Relaxed structures from a DFT study of N2 adsorbed on Si(110), with one H on each top Si atom

They can include metastable forms and reference structures, such as a clean host or a free molecule. Learned potentials proposed many of the starting structures, and made any amorphous part.

A slab (H24N2Si60), relaxed in r2SCAN+rVV10 with the first 24 atoms held:
86
Lattice="11.531 0 0 0 10.8715 0 0 0 27" pbc="T T F"
H 0 0.874 5
H 3.844 0.874 5
H 7.687 0.874 5
H 1.922 3.203 5
H 5.766 3.203 5
H 9.609 3.203 5
H 0 6.309 5
H 3.844 6.309 5
H 7.687 6.309 5
H 1.922 8.639 5
H 5.766 8.639 5
H 9.609 8.639 5
Si 0 0 6.214
Si 3.844 0 6.214
Si 7.687 0 6.214
Si 1.922 4.077 6.214
Si 5.766 4.077 6.214
Si 9.609 4.077 6.214
Si 0 5.436 6.214
Si 3.844 5.436 6.214
Si 7.687 5.436 6.214
Si 1.922 9.513 6.214
Si 5.766 9.513 6.214
Si 9.609 9.513 6.214
Si 0 1.36 8.128
Si 3.844 1.359 8.129
Si 7.687 1.36 8.128
Si 1.922 2.718 8.129
Si 5.766 2.718 8.129
Si 9.609 2.718 8.129
Si 0 6.795 8.129
Si 3.844 6.795 8.128
Si 7.687 6.795 8.129
Si 1.922 8.153 8.128
Si 5.766 8.154 8.129
Si 9.609 8.154 8.129
Si 0 -0.001 10.045
Si 3.844 0 10.048
Si 7.687 -0.001 10.046
Si 1.921 4.078 10.048
Si 5.766 4.078 10.048
Si 9.609 4.077 10.048
Si -0.001 5.437 10.049
Si 3.844 5.436 10.047
Si 7.688 5.437 10.049
Si 1.922 9.512 10.048
Si 5.765 9.512 10.048
Si 9.609 9.513 10.048
Si 0 1.358 11.964
Si 3.844 1.359 11.967
Si 7.687 1.359 11.964
Si 1.922 2.718 11.967
Si 5.766 2.718 11.967
Si 9.61 2.717 11.966
Si 3.844 6.794 11.968
Si 7.689 6.795 11.969
Si 11.53 6.796 11.969
Si 1.922 8.153 11.968
Si 5.766 8.153 11.968
Si 9.609 8.158 11.971
Si 1.921 4.085 13.878
Si 5.766 4.084 13.879
Si 9.609 4.082 13.879
Si -0.001 5.426 13.879
Si 3.844 5.426 13.878
Si 7.688 5.426 13.879
Si 1.922 9.521 13.878
Si 5.765 9.52 13.877
Si 9.609 9.526 13.885
Si 0.003 10.866 13.876
Si 3.844 10.863 13.878
Si 7.684 10.865 13.875
H 0.016 0.881 15.079
H 3.844 0.865 15.091
H 7.673 0.877 15.081
H 1.921 3.211 15.091
H 5.766 3.21 15.092
H 9.609 3.207 15.091
H 3.843 6.3 15.091
H 7.689 6.299 15.093
H 11.53 6.299 15.093
H 1.921 8.648 15.092
H 5.767 8.648 15.092
H 9.607 8.647 15.093
N 9.758 0.126 17.411
N 9.413 1.133 17.654

A slab (H24N2Si60), relaxed in r2SCAN+rVV10 with the first 24 atoms held:
86
Lattice="11.531 0 0 0 10.8715 0 0 0 27" pbc="T T F"
H 0 0.874 5
H 3.844 0.874 5
H 7.687 0.874 5
H 1.922 3.203 5
H 5.766 3.203 5
H 9.609 3.203 5
H 0 6.309 5
H 3.844 6.309 5
H 7.687 6.309 5
H 1.922 8.639 5
H 5.766 8.639 5
H 9.609 8.639 5
Si 0 0 6.214
Si 3.844 0 6.214
Si 7.687 0 6.214
Si 1.922 4.077 6.214
Si 5.766 4.077 6.214
Si 9.609 4.077 6.214
Si 0 5.436 6.214
Si 3.844 5.436 6.214
Si 7.687 5.436 6.214
Si 1.922 9.513 6.214
Si 5.766 9.513 6.214
Si 9.609 9.513 6.214
Si 0 1.359 8.129
Si 3.844 1.359 8.129
Si 7.687 1.359 8.129
Si 1.922 2.718 8.128
Si 5.766 2.718 8.128
Si 9.609 2.718 8.129
Si 0 6.795 8.129
Si 3.844 6.796 8.129
Si 7.688 6.795 8.129
Si 1.922 8.154 8.129
Si 5.766 8.154 8.129
Si 9.609 8.154 8.129
Si 0 0 10.048
Si 3.844 0 10.048
Si 7.687 -0.001 10.048
Si 1.922 4.078 10.045
Si 5.766 4.078 10.046
Si 9.61 4.078 10.048
Si 0 5.437 10.048
Si 3.844 5.436 10.047
Si 7.688 5.437 10.048
Si 1.922 9.512 10.049
Si 5.765 9.512 10.049
Si 9.61 9.513 10.048
Si 0.001 1.36 11.967
Si 3.844 1.36 11.967
Si 7.688 1.359 11.967
Si 1.922 2.72 11.964
Si 5.766 2.718 11.964
Si 9.61 2.719 11.967
Si 0.001 6.795 11.969
Si 3.844 6.791 11.97
Si 7.688 6.796 11.968
Si 1.923 8.153 11.969
Si 5.765 8.153 11.969
Si 9.61 8.155 11.968
Si 1.92 4.083 13.877
Si 5.768 4.084 13.875
Si 9.61 4.085 13.878
Si 0 5.428 13.879
Si 3.844 5.424 13.883
Si 7.688 5.428 13.877
Si 1.923 9.523 13.879
Si 5.765 9.523 13.879
Si 9.61 9.523 13.878
Si 0.001 10.864 13.878
Si 3.844 10.867 13.879
Si 7.687 10.865 13.879
H 0.001 0.867 15.091
H 3.844 0.871 15.091
H 7.687 0.867 15.092
H 1.91 3.197 15.08
H 5.778 3.202 15.082
H 9.609 3.212 15.091
H 0.002 6.301 15.093
H 3.846 6.303 15.091
H 7.686 6.301 15.092
H 1.923 8.65 15.093
H 9.61 8.649 15.091
H 5.764 8.65 15.093
N 3.584 4.067 17.439
N 4.186 3.181 17.654
